Relaxed crystal structures

BaNb3O7N (Cm), relaxed in HSE06:
{"group": "Cm", "cell": {"a": 20.71, "b": 3.835, "c": 8.93, "beta": 90.05}, "sites": [["Ba", "2a", 0, 0, 0], ["Ba", "2a", 0.0364, 0, 0.5145], ["Nb", "2a", 0.2569, 0, 0.0061], ["Nb", "2a", 0.3808, 0, 0.6847], ["Nb", "2a", 0.3856, 0, 0.318], ["Nb", "2a", 0.6484, 0, 0.1986], ["Nb", "2a", 0.6532, 0, 0.8046], ["Nb", "2a", 0.7756, 0, 0.5012], ["O", "2a", 0.1682, 0, 0.8585], ["O", "2a", 0.1709, 0, 0.165], ["O", "2a", 0.3099, 0, 0.8475], ["O", "2a", 0.3156, 0, 0.1551], ["O", "2a", 0.4404, 0, 0.5069], ["O", "2a", 0.4461, 0, 0.8199], ["O", "2a", 0.4535, 0, 0.19], ["O", "2a", 0.5776, 0, 0.7028], ["O", "2a", 0.5869, 0, 0.3387], ["O", "2a", 0.596, 0, 0.022], ["O", "2a", 0.7289, 0, 0.0034], ["O", "2a", 0.7254, 0, 0.3312], ["O", "2a", 0.863, 0, 0.6673], ["O", "2a", 0.8713, 0, 0.3344], ["N", "2a", 0.3107, 0, 0.4983], ["N", "2a", 0.7132, 0, 0.6497]]}

BaZr(AsO4)2 (C2/m), relaxed in HSE06:
{"group": "C2/m", "cell": {"a": 8.754, "b": 5.582, "c": 8.011, "beta": 92.53}, "sites": [["Ba", "2a", 0, 0, 0], ["Zr", "2c", 0, 0, 0.5], ["As", "4i", 0.3629, 0, 0.7184], ["O", "4i", 0.2262, 0, 0.5656], ["O", "4i", 0.3027, 0, 0.9109], ["O", "8j", 0.0282, 0.253, 0.3092]]}

BaAs2O6 (C2/c), relaxed in HSE06:
{"group": "C2/c", "cell": {"a": 7.384, "b": 17.834, "c": 4.994, "beta": 128.48}, "sites": [["Ba", "4e", 0, 0.1455, 0.25], ["As", "4e", 0, 0.5339, 0.25], ["As", "4e", 0, 0.6868, 0.25], ["O", "8f", 0.1429, 0.2685, 0.6463], ["O", "8f", 0.1753, 0.4695, 0.6049], ["O", "8f", 0.1812, 0.385, 0.0358]]}

BaGe(AsO4)2 (C2/m), relaxed in HSE06:
{"group": "C2/m", "cell": {"a": 8.183, "b": 5.316, "c": 7.841, "beta": 94.25}, "sites": [["Ba", "2a", 0, 0, 0], ["Ge", "2c", 0, 0, 0.5], ["As", "4i", 0.3678, 0, 0.6935], ["O", "4i", 0.2254, 0, 0.5293], ["O", "4i", 0.3117, 0, 0.892], ["O", "8j", 0.0105, 0.2426, 0.3237]]}

BaSn(AsO4)2 (C2/m), relaxed in HSE06:
{"group": "C2/m", "cell": {"a": 8.425, "b": 5.504, "c": 8.013, "beta": 93.73}, "sites": [["Ba", "2a", 0, 0, 0], ["Sn", "2c", 0, 0, 0.5], ["As", "4i", 0.3684, 0, 0.7063], ["O", "4i", 0.2376, 0, 0.54], ["O", "4i", 0.3044, 0, 0.8969], ["O", "8j", 0.0152, 0.2494, 0.3098]]}

BaTi(AsO4)2 (C2/m), relaxed in HSE06:
{"group": "C2/m", "cell": {"a": 8.472, "b": 5.43, "c": 7.849, "beta": 93.57}, "sites": [["Ba", "2a", 0, 0, 0], ["Ti", "2c", 0, 0, 0.5], ["As", "4i", 0.3653, 0, 0.7052], ["O", "4i", 0.2206, 0, 0.5498], ["O", "4i", 0.3087, 0, 0.903], ["O", "8j", 0.0207, 0.2475, 0.3197]]}

BaSb2O6 (P-31m), relaxed in HSE06:
{"group": "P-31m", "cell": {"a": 5.312, "c": 5.807}, "sites": [["Ba", "1a", 0, 0, 0], ["Sb", "2d", "1/3", "2/3", 0.5], ["O", "6k", 0.385, 0, 0.6913]]}

BaNb2O6 (Pmma), relaxed in HSE06:
{"group": "Pmma", "cell": {"a": 10.505, "b": 3.904, "c": 6.143}, "sites": [["Ba", "2e", 0.25, 0, 0.184], ["Nb", "4j", 0.0772, 0.5, 0.7151], ["O", "2b", 0, 0.5, 0], ["O", "2f", 0.25, 0.5, 0.8404], ["O", "4i", 0.0842, 0, 0.7217], ["O", "4j", 0.1068, 0.5, 0.3977]]}

Ba3SrMo4O16 (P1), relaxed in HSE06:
{"group": "P1", "cell": {"a": 5.568, "b": 7.447, "c": 10.839, "alpha": 72.47, "beta": 75.09, "gamma": 68.07}, "sites": [["Ba", "1a", 0, 0, 0], ["Ba", "1a", 0.0025, 0.5015, 0.4959], ["Ba", "1a", 0.7503, 0.6245, 0.8722], ["Sr", "1a", 0.7503, 0.1262, 0.3743], ["Mo", "1a", 0.251, 0.3707, 0.1277], ["Mo", "1a", 0.25, 0.8807, 0.6184], ["Mo", "1a", 0.5008, 0.7544, 0.2521], ["Mo", "1a", 0.5015, 0.2475, 0.7434], ["O", "1a", 0.0409, 0.1073, 0.5399], ["O", "1a", 0.0564, 0.6053, 0.0515], ["O", "1a", 0.0818, 0.2011, 0.1532], ["O", "1a", 0.1073, 0.6958, 0.6431], ["O", "1a", 0.1868, 0.8147, 0.3478], ["O", "1a", 0.1908, 0.3039, 0.8427], ["O", "1a", 0.2905, 0.8829, 0.7736], ["O", "1a", 0.3118, 0.3667, 0.2801], ["O", "1a", 0.463, 0.7579, 0.0952], ["O", "1a", 0.4617, 0.2447, 0.5879], ["O", "1a", 0.5539, 0.3141, 0.0229], ["O", "1a", 0.5623, 0.8323, 0.52], ["O", "1a", 0.6549, 0.4248, 0.7228], ["O", "1a", 0.6595, 0.9282, 0.2339], ["O", "1a", 0.6927, 0.5178, 0.3287], ["O", "1a", 0.6995, 0.0169, 0.8226]]}
